Relaxed point defects in AlN (P63mc)

Each is one defect in a periodic cell, named by the atoms that it adds and removes. Nearby atoms may have rearranged, and its site needn't be the most stable one. Unless it was free, the lattice is the bulk crystal's, which may come from another functional.

Fe in place of one Al atom (Al31FeN32, charge -1, atomic moments summing to 3.7 μB), loosely relaxed in r2SCAN:
64
Lattice="-1.5534 8.0718 -4.9788 -1.5534 8.0718 4.9788 7.7671 2.6906 -4.9788" pbc="T T T"
N 4.659 9.867 -8.053
Al 3.108 8.971 -7.465
Al 6.216 8.972 -7.47
Al 4.655 11.667 -7.455
N 4.659 6.28 -5.566
N 0.114 8.904 -5.636
N 3.128 8.97 -5.569
N 6.21 8.986 -5.573
N 1.56 11.656 -5.57
N 3.112 14.349 -5.574
N 4.667 17.04 -5.569
N 4.647 11.654 -5.549
Al 0.013 7.185 -4.986
Al 3.105 7.178 -4.984
Al 6.223 7.182 -4.987
Al 1.553 9.852 -4.987
Al 4.664 9.868 -4.974
Al 3.104 12.557 -4.978
Al 4.66 15.252 -4.978
N 1.561 4.488 -3.084
N 4.65 4.485 -3.082
N 0.004 7.173 -3.08
N 3.111 7.174 -3.084
N 6.21 7.184 -3.082
N 1.559 9.865 -3.08
N 4.663 9.859 -3.082
N -0.001 12.559 -3.075
N 3.099 12.563 -3.086
N 1.556 15.247 -3.075
N 4.652 15.251 -3.087
N -1.572 9.876 -2.931
Al 0.001 3.593 -2.484
Al 3.105 3.584 -2.49
Al 1.556 6.278 -2.491
Al 4.666 6.276 -2.496
Al -0.014 8.979 -2.502
Al 3.11 8.968 -2.49
Al 6.218 8.973 -2.49
Al -1.56 11.661 -2.478
Al 1.552 11.658 -2.491
Al 4.656 11.658 -2.482
Al 0 14.35 -2.487
Al 3.111 14.349 -2.485
N 0.018 3.725 -0.626
N 1.573 6.294 -0.594
N 3.104 8.945 -0.593
N 0.014 8.962 -0.589
N 4.552 11.578 -0.625
N -1.555 11.675 -0.571
N 1.538 11.656 -0.595
N 0.011 14.334 -0.591
Fe -0.011 1.804 -0.013
Al 1.564 4.498 0
Al 0.007 7.173 -0.011
Al 3.115 7.171 0.003
Al -1.551 9.865 -0.022
Al 1.56 9.863 -0.012
Al 4.654 9.852 0.002
Al 3.106 12.547 -0.008
Al 0 12.554 0.003
N 0.003 7.161 1.881
N -1.553 9.866 1.889
N 1.569 9.873 1.88
Al 0.013 8.963 2.472

Fe in place of one Al atom (Al31FeN32, charge +1, atomic moments summing to 3.7 μB), relaxed in r2SCAN:
64
Lattice="-1.5534 8.0718 -4.9788 -1.5534 8.0718 4.9788 7.7671 2.6906 -4.9788" pbc="T T T"
N 4.661 9.856 -8.06
Al 6.217 8.965 -7.465
Al 4.615 11.634 -7.479
N 4.66 6.28 -5.571
N 0.035 8.95 -5.555
N 3.116 8.97 -5.57
N 6.215 8.974 -5.569
N 1.56 11.662 -5.57
N 4.67 11.666 -5.587
N 3.108 14.351 -5.566
N 4.662 17.035 -5.57
Al 4.632 4.501 -4.971
Al 3.104 7.178 -4.979
Al 6.186 7.194 -4.97
Al 1.583 9.88 -4.974
Al 4.664 9.87 -4.985
Al 3.112 12.562 -4.984
Al 4.659 15.241 -4.984
N 1.548 4.479 -3.079
N 4.652 4.489 -3.08
N 0.002 7.167 -3.082
N 3.107 7.176 -3.081
N 6.206 7.182 -3.08
N -1.558 9.87 -3.113
N 1.562 9.87 -3.082
N 4.663 9.875 -3.078
N 0.009 12.562 -3.081
N 3.115 12.554 -3.076
N 1.557 15.246 -3.081
N 4.667 15.243 -3.076
Al 3.103 3.586 -2.491
Al 1.56 6.274 -2.491
Al 4.655 6.282 -2.485
Al 0.046 8.943 -2.503
Al 3.115 8.966 -2.491
Al 6.215 8.976 -2.491
Al -1.553 11.713 -2.5
Al 1.56 11.66 -2.487
Al 4.662 11.659 -2.505
Al 0.008 14.357 -2.489
Al 3.107 14.351 -2.492
Al 1.553 17.032 -2.489
N 0.004 3.626 -0.568
N 1.555 6.285 -0.593
N -0.007 8.974 -0.609
N 3.103 8.966 -0.593
N -1.553 11.649 -0.608
N 4.631 11.639 -0.569
N 1.55 11.657 -0.59
N 0.005 14.343 -0.591
Fe -0.002 1.797 -0.007
Al 1.584 4.506 0.007
Al 0.001 7.175 -0.006
Al 3.107 7.176 0
Al 4.659 9.831 0.007
Al -1.552 9.866 0.002
Al 1.555 9.867 -0.006
Al 0 12.553 -0.007
Al -1.55 15.216 0.005
N 0.003 7.18 1.9
N -1.55 9.865 1.909
N 1.551 9.863 1.901
Al 0.006 8.966 2.475
Al -1.552 11.66 2.473

Fe in place of one Al atom (Al31FeN32, charge +3, atomic moments summing to 1.8 μB), relaxed in r2SCAN:
64
Lattice="-1.5534 8.0718 -4.9788 -1.5534 8.0718 4.9788 7.7671 2.6906 -4.9788" pbc="T T T"
N 4.663 9.855 -8.054
Al 6.218 8.957 -7.457
Al 4.595 11.617 -7.466
N 4.653 6.284 -5.575
N 3.09 8.971 -5.566
N 6.222 8.953 -5.563
N 1.565 11.668 -5.572
N 4.675 11.659 -5.592
N 3.107 14.351 -5.561
N 4.66 17.029 -5.573
N -0.093 9.024 -5.537
Al 3.095 7.183 -4.968
Al 4.661 9.86 -4.986
Al 3.122 12.569 -4.983
Al 4.658 15.23 -4.983
Al 4.612 4.538 -4.95
Al 6.144 7.193 -4.95
Al 1.608 9.92 -4.947
N -1.55 9.865 -3.201
N 1.55 4.48 -3.075
N 4.661 4.49 -3.081
N -0.004 7.17 -3.079
N 3.106 7.176 -3.072
N 6.211 7.174 -3.081
N 1.557 9.873 -3.079
N 4.663 9.873 -3.075
N 0.011 12.561 -3.075
N 3.119 12.553 -3.069
N 1.554 15.248 -3.084
N 4.67 15.239 -3.069
Al 4.675 11.664 -2.579
Al 3.105 3.589 -2.491
Al 1.562 6.273 -2.489
Al 4.652 6.284 -2.473
Al 0.072 8.929 -2.485
Al 3.116 8.966 -2.49
Al 6.213 8.973 -2.492
Al -1.549 11.739 -2.487
Al 1.567 11.664 -2.478
Al 0.008 14.368 -2.487
Al 3.101 14.354 -2.497
Al 1.543 17.027 -2.487
N 0.009 3.487 -0.558
N 1.539 6.268 -0.589
N -0.002 8.972 -0.61
N 3.109 8.988 -0.59
N -1.544 11.649 -0.613
N 1.572 11.662 -0.584
N 4.752 11.704 -0.558
N -0.01 14.366 -0.588
Fe -0.001 1.795 -0.007
Al 1.628 4.511 0.034
Al -0.004 7.172 0.001
Al 3.108 7.175 0.003
Al 4.676 9.79 0.034
Al -1.548 9.864 -0.023
Al 1.555 9.872 0.001
Al 0.006 12.561 -0.008
Al -1.572 15.174 0.031
N -0.003 7.184 1.913
N -1.552 9.866 1.871
N 1.545 9.866 1.913
Al -0.011 8.976 2.401
Al -1.549 11.646 2.4

Fe in place of one Al atom (Al31FeN32, charge -3, atomic moments summing to 2.3 μB), loosely relaxed in r2SCAN:
64
Lattice="-1.5534 8.0718 -4.9788 -1.5534 8.0718 4.9788 7.7671 2.6906 -4.9788" pbc="T T T"
N 4.644 9.856 -8.033
Al 6.211 8.965 -7.46
Al 4.625 11.653 -7.451
Al 3.079 8.98 -7.446
N 0.204 8.853 -5.841
N 4.629 6.298 -5.565
N 6.182 8.983 -5.575
N 1.572 11.675 -5.594
N 3.113 14.348 -5.573
N 4.657 17.019 -5.594
N 3.087 8.99 -5.546
N 4.619 11.645 -5.547
Al 3.067 7.199 -4.976
Al 6.219 7.168 -4.998
Al 4.635 9.868 -4.971
Al 3.094 12.556 -4.977
Al 4.655 15.26 -4.976
Al -0.087 7.287 -4.942
Al 1.415 9.887 -4.943
N 1.561 4.465 -3.086
N 4.64 4.49 -3.091
N 3.114 7.173 -3.071
N 6.2 7.192 -3.09
N 4.682 9.87 -3.087
N 0.001 12.577 -3.053
N 3.095 12.581 -3.091
N 4.635 15.248 -3.09
N 1.542 15.255 -3.063
N 0.029 7.106 -3.016
N 1.629 9.878 -3.016
N -1.636 9.914 -2.771
Al -0.025 8.985 -2.604
Al -0.009 3.567 -2.473
Al 3.102 3.571 -2.505
Al 1.573 6.241 -2.464
Al 4.669 6.274 -2.496
Al 3.149 8.972 -2.463
Al 6.227 8.983 -2.505
Al -1.565 11.695 -2.472
Al 1.557 11.667 -2.481
Al 4.674 11.679 -2.474
Al -0.023 14.37 -2.467
Al 3.096 14.358 -2.48
N -0.031 3.703 -0.646
N 1.595 6.249 -0.575
N 3.153 8.949 -0.575
N 0.033 8.95 -0.618
N 4.544 11.628 -0.649
N -1.561 11.705 -0.568
N 1.527 11.682 -0.596
N -0.028 14.359 -0.567
Al 0.014 7.151 -0.067
Al -1.552 9.867 -0.112
Al 1.581 9.867 -0.067
Al 1.523 4.398 0.013
Al 3.113 7.173 0.012
Al 4.721 9.937 0.013
Al -0.013 12.579 0.008
Al 3.116 12.557 -0.02
Fe 0.376 1.581 0.306
N 0.001 7.143 1.815
N -1.563 9.872 1.81
N 1.582 9.883 1.815
Al 0.007 8.965 2.348

Fe in place of one Al atom (Al31FeN32, charge -2, atomic moments summing to 2.7 μB), relaxed in r2SCAN:
64
Lattice="-1.5534 8.0718 -4.9788 -1.5534 8.0718 4.9788 7.7671 2.6906 -4.9788" pbc="T T T"
N 4.657 9.862 -8.062
Al 3.107 8.973 -7.467
Al 6.214 8.973 -7.47
Al 4.667 11.662 -7.468
N 4.654 6.283 -5.571
N 0.142 8.888 -5.642
N 3.13 8.967 -5.572
N 6.205 8.993 -5.576
N 1.554 11.66 -5.576
N 3.109 14.35 -5.578
N 4.661 17.043 -5.576
N 4.625 11.649 -5.548
Al 0.005 7.193 -4.991
Al 3.104 7.178 -4.987
Al 6.229 7.174 -4.993
Al 1.541 9.854 -4.992
Al 4.66 9.872 -4.979
Al 3.095 12.556 -4.982
Al 4.656 15.26 -4.982
N 1.567 4.486 -3.092
N 4.654 4.486 -3.083
N 0.009 7.164 -3.08
N 3.11 7.174 -3.086
N 6.21 7.182 -3.083
N 1.568 9.864 -3.08
N 4.666 9.855 -3.092
N 0.003 12.562 -3.083
N 3.093 12.57 -3.095
N 1.552 15.249 -3.079
N 4.643 15.254 -3.095
N -1.547 9.863 -2.765
Al 3.107 3.585 -2.495
Al 1.557 6.27 -2.489
Al 4.669 6.275 -2.5
Al 0.003 8.968 -2.484
Al 3.117 8.972 -2.489
Al 6.217 8.972 -2.495
Al -1.552 11.654 -2.491
Al 1.551 11.658 -2.491
Al 4.664 11.664 -2.49
Al -0.002 14.349 -2.489
Al 3.108 14.351 -2.488
N -0.005 3.749 -0.663
N 4.519 11.585 -0.663
N 1.578 6.286 -0.594
N 0.038 8.948 -0.568
N 3.113 8.945 -0.595
N -1.561 11.697 -0.57
N 1.53 11.657 -0.598
N 0.014 14.333 -0.594
Al -1.552 9.866 -0.074
Al 1.534 4.471 -0.012
Al 0.01 7.163 -0.007
Al 3.112 7.173 -0.001
Al 1.57 9.865 -0.008
Al 4.663 9.891 -0.012
Al 3.116 12.545 -0.014
Al -0.004 12.556 0
Fe 0.003 1.794 0.149
N 0.001 7.159 1.882
N -1.553 9.867 1.854
N 1.569 9.874 1.881
Al -0.001 8.97 2.486
Al -1.555 11.655 2.489

Fe in place of one Al atom (Al31FeN32, atomic moments summing to 4.5 μB), relaxed in r2SCAN:
64
Lattice="-1.5534 8.0718 -4.9788 -1.5534 8.0718 4.9788 7.7671 2.6906 -4.9788" pbc="T T T"
N 4.662 9.867 -8.06
Al 6.216 8.971 -7.469
Al 4.652 11.654 -7.46
N 4.663 6.278 -5.569
N 0.06 8.935 -5.593
N 3.118 8.967 -5.571
N 6.213 8.98 -5.572
N 1.555 11.659 -5.571
N 4.656 11.66 -5.562
N 3.108 14.351 -5.571
N 4.662 17.042 -5.57
Al 3.108 7.176 -4.982
Al 6.205 7.189 -4.979
Al 1.569 9.868 -4.98
Al 4.662 9.868 -4.98
Al 3.104 12.56 -4.981
Al 4.657 15.249 -4.981
N 1.559 4.486 -3.084
N 4.66 4.485 -3.081
N 0.003 7.175 -3.08
N 3.11 7.174 -3.083
N 6.214 7.177 -3.081
N 1.557 9.865 -3.081
N 4.662 9.862 -3.083
N 0.001 12.557 -3.082
N 3.102 12.559 -3.084
N 1.556 15.247 -3.08
N 4.656 15.251 -3.084
N -1.552 9.867 -3.011
Al 3.108 3.586 -2.492
Al 1.558 6.277 -2.491
Al 4.663 6.278 -2.491
Al 0.013 8.964 -2.481
Al 3.111 8.966 -2.491
Al 6.216 8.97 -2.492
Al -1.552 11.673 -2.48
Al 1.553 11.658 -2.49
Al 4.656 11.657 -2.506
Al 3.108 14.35 -2.491
Al 0.004 14.35 -2.491
Al 1.557 17.039 -2.491
N 0.001 3.656 -0.613
N 1.56 6.285 -0.593
N 0.005 8.967 -0.583
N 3.105 8.961 -0.593
N 4.603 11.625 -0.614
N -1.555 11.666 -0.582
N 1.546 11.656 -0.593
N 0.008 14.343 -0.593
Fe 0.001 1.794 -0.002
Al 1.563 4.496 -0.001
Al 0.003 7.174 -0.002
Al 3.109 7.175 0
Al -1.554 9.868 -0.007
Al 1.557 9.866 -0.003
Al 4.656 9.853 0
Al 0.001 12.555 -0.002
Al 3.093 12.558 0
Al -1.546 15.233 0
N 0.002 7.169 1.895
N -1.552 9.866 1.899
N 1.56 9.868 1.894
Al 0.008 8.965 2.472
Al -1.552 11.666 2.474

Fe in place of one Al atom (Al31FeN32, charge +2, atomic moments summing to 2.8 μB), relaxed in r2SCAN:
64
Lattice="-1.5534 8.0718 -4.9788 -1.5534 8.0718 4.9788 7.7671 2.6906 -4.9788" pbc="T T T"
N 4.664 9.861 -8.058
Al 6.219 8.962 -7.462
Al 4.608 11.632 -7.475
N 4.645 6.289 -5.574
N 3.113 8.972 -5.568
N 6.219 8.964 -5.565
N 1.56 11.656 -5.569
N 4.672 11.666 -5.59
N 3.104 14.353 -5.564
N 4.668 17.038 -5.569
N 0.003 8.965 -5.536
Al 4.615 4.533 -4.958
Al 3.095 7.183 -4.973
Al 6.151 7.195 -4.958
Al 1.6 9.886 -4.959
Al 4.666 9.869 -4.984
Al 3.112 12.567 -4.985
Al 4.655 15.238 -4.986
N -1.541 9.86 -3.167
N 1.543 4.474 -3.071
N 4.653 4.491 -3.078
N 0.003 7.163 -3.079
N 3.104 7.178 -3.074
N 6.205 7.181 -3.078
N 1.566 9.871 -3.079
N 4.665 9.882 -3.072
N 0.007 12.557 -3.079
N 3.113 12.557 -3.076
N 1.553 15.249 -3.083
N 4.664 15.243 -3.077
Al 3.102 3.583 -2.488
Al 1.56 6.27 -2.489
Al 4.651 6.285 -2.478
Al 0.059 8.935 -2.504
Al 3.118 8.969 -2.49
Al 6.216 8.978 -2.488
Al -1.555 11.72 -2.496
Al 1.563 11.66 -2.483
Al 4.668 11.674 -2.547
Al 0.007 14.359 -2.488
Al 3.1 14.355 -2.495
Al 1.551 17.032 -2.488
N -0.038 3.548 -0.564
N 1.543 6.266 -0.59
N -0.001 8.971 -0.615
N 3.114 8.986 -0.589
N -1.551 11.648 -0.611
N 1.564 11.66 -0.585
N 4.681 11.714 -0.565
N 0.003 14.344 -0.589
Fe 0.016 1.787 -0.025
Al 1.602 4.493 0.023
Al -0.002 7.175 -0.002
Al 3.107 7.176 0.004
Al 4.68 9.821 0.023
Al -1.546 9.863 -0.013
Al 1.554 9.869 -0.002
Al 0.002 12.552 -0.006
Al -1.546 15.195 0.02
N 0.001 7.181 1.906
N -1.545 9.863 1.889
N 1.55 9.863 1.906
Al -1.562 11.649 2.434
Al 0.003 8.967 2.45
